Relaxed structures from a DFT study of interstitial C at the Σ11 (113)[1-10] symmetric tilt grain boundary in L12 Al3Sc

They can include metastable forms and reference structures, such as a clean host or a free molecule. Learned potentials proposed many of the starting structures, and made any amorphous part.

A bicrystal and its third vector (Al132CSc44), relaxed in r2SCAN:
177
Lattice="11.5587 0 -0.0005 -2.8897 9.5839 -0.0104 -0.0013 -0.0305 27.7344" pbc="T T T"
Al 4.334 4.714 -0.002
Al 10.113 4.713 -0.001
Sc 1.444 4.84 0
Sc 7.224 4.841 -0.001
Al 0.031 9.573 0.001
Al 2.858 9.574 0.001
Al 5.811 9.574 0
Al 8.638 9.573 -0.001
Al -0.009 2.577 1.353
Al 2.897 2.577 1.352
Al 5.77 2.579 1.354
Al 8.676 2.578 1.353
Al 1.443 7.412 1.385
Al 7.224 7.412 1.381
Sc -1.444 7.401 1.471
Sc 4.333 7.401 1.469
Sc 4.334 0.42 2.615
Sc 10.112 0.419 2.614
Al 1.444 0.471 2.559
Al 7.222 0.47 2.559
Al 0.009 5.195 2.552
Al 2.879 5.196 2.552
Al 5.786 5.195 2.552
Al 8.659 5.195 2.552
Sc 1.444 3.054 3.837
Al 4.335 3.053 3.81
Sc 7.223 3.053 3.835
Al 10.111 3.053 3.807
Al 0 7.852 3.853
Al 2.889 7.853 3.852
Al 5.777 7.854 3.85
Al 8.669 7.853 3.851
Sc -1.451 5.662 5.036
Al 1.444 5.672 5.046
Sc 4.339 5.664 5.035
Al 7.223 5.668 5.049
Al 0 0.876 5.067
Al 2.886 0.876 5.069
Al 5.782 0.879 5.073
Al 8.665 0.879 5.071
Al -0.005 3.493 6.305
Al 2.893 3.495 6.305
Al 5.778 3.497 6.31
Al 8.666 3.496 6.31
Al -1.449 8.274 6.311
Sc 1.444 8.28 6.32
Al 4.336 8.28 6.312
Sc 7.222 8.283 6.308
Sc 1.437 1.309 7.537
Al 4.331 1.322 7.538
Al 10.114 1.318 7.538
Al -0.017 6.094 7.505
Al 2.905 6.096 7.505
Al 5.78 6.093 7.533
Al 8.665 6.092 7.533
Sc 7.228 1.32 7.551
Al 1.442 3.909 8.767
Sc 4.319 3.936 8.813
Al 7.224 3.923 8.804
Sc 10.126 3.932 8.813
Al -0.015 8.735 8.759
Al 2.901 8.742 8.762
Al 5.785 8.718 8.779
Al 8.661 8.711 8.777
Sc 1.442 6.573 9.947
Al 0.018 1.731 10.008
Al 2.863 1.744 10.006
Al 5.768 1.761 10.012
Al 8.681 1.75 10.013
Al -1.477 6.536 10.001
Al 4.364 6.547 10.002
Sc 7.224 6.527 10.015
Sc -1.435 9.133 11.233
Sc 4.321 9.158 11.233
Al 0.018 4.383 11.317
Al 2.87 4.393 11.314
Al 5.783 4.404 11.311
Al 8.665 4.392 11.315
Al 7.225 9.098 11.306
Al 1.44 9.175 11.264
C 1.444 5.696 11.962
Sc 4.319 2.207 12.406
Sc 10.127 2.173 12.403
Al 1.443 2.113 12.494
Al 7.224 2.161 12.481
Al -0.025 6.979 12.543
Al 2.908 6.989 12.541
Al 5.768 6.965 12.501
Al 8.677 6.954 12.503
Al -2.847 9.543 13.849
Al 5.73 9.555 13.845
Sc 1.445 4.683 13.933
Sc 7.221 4.713 13.873
Al 4.357 4.838 13.91
Al 10.088 4.828 13.911
Al -0.019 9.551 13.859
Al 2.907 9.565 13.856
Al 5.766 6.962 15.225
Al 8.679 6.956 15.228
Al 1.443 2.103 15.292
Al 7.221 2.133 15.26
Sc 10.115 2.125 15.349
Al -0.018 6.95 15.259
Al 2.903 6.956 15.257
Sc 4.328 2.125 15.352
Al 5.787 4.339 16.44
Al 8.657 4.337 16.438
Al 7.223 9.062 16.441
Al -0.001 4.323 16.471
Al 2.889 4.326 16.472
Sc -1.447 9.107 16.502
Al 1.443 9.06 16.453
Sc 4.333 9.122 16.492
Al -0.003 1.678 17.741
Al 2.89 1.679 17.744
Al 5.776 1.683 17.737
Al 8.666 1.683 17.733
Al -1.45 6.473 17.705
Sc 1.443 6.476 17.727
Al 4.335 6.477 17.701
Sc 7.222 6.481 17.717
Al 1.443 3.858 18.946
Sc 4.338 3.864 18.941
Al 7.221 3.864 18.939
Sc 10.106 3.862 18.94
Al 0 8.653 18.962
Al 2.886 8.656 18.958
Al 5.779 8.656 18.955
Al 8.664 8.653 18.958
Sc 1.443 1.247 20.196
Sc 7.222 1.249 20.195
Al 4.333 1.253 20.204
Al 10.111 1.253 20.203
Al -0.003 6.033 20.198
Al 2.889 6.035 20.197
Al 5.779 6.037 20.195
Al 8.665 6.036 20.195
Al -0.002 3.434 21.43
Al 2.888 3.435 21.429
Al 5.778 3.436 21.428
Al 8.665 3.436 21.427
Al -1.447 8.214 21.421
Sc 1.443 8.221 21.43
Al 4.333 8.215 21.418
Sc 7.221 8.222 21.428
Al 0 0.816 22.665
Al 2.885 0.816 22.665
Al 5.779 0.817 22.665
Al 8.664 0.816 22.664
Sc -1.447 5.605 22.692
Al 1.443 5.607 22.685
Sc 4.333 5.605 22.692
Al 7.222 5.608 22.682
Sc 1.442 2.991 23.898
Al 4.333 2.993 23.923
Sc 7.222 2.993 23.896
Al 10.111 2.994 23.924
Al -0.002 7.788 23.883
Al 2.888 7.789 23.882
Al 5.778 7.788 23.882
Al 8.666 7.788 23.883
Sc 4.332 0.358 25.119
Sc 10.111 0.358 25.118
Al 1.442 0.409 25.175
Al 7.221 0.411 25.174
Al 0.007 5.134 25.181
Al 2.878 5.135 25.18
Al 5.787 5.135 25.18
Al 8.656 5.135 25.18
Sc -1.447 7.341 26.265
Al 1.443 7.349 26.349
Sc 4.334 7.342 26.263
Al 7.222 7.349 26.347
Al -0.012 2.518 26.379
Al 2.896 2.519 26.379
Al 5.768 2.518 26.38
Al 8.675 2.518 26.38
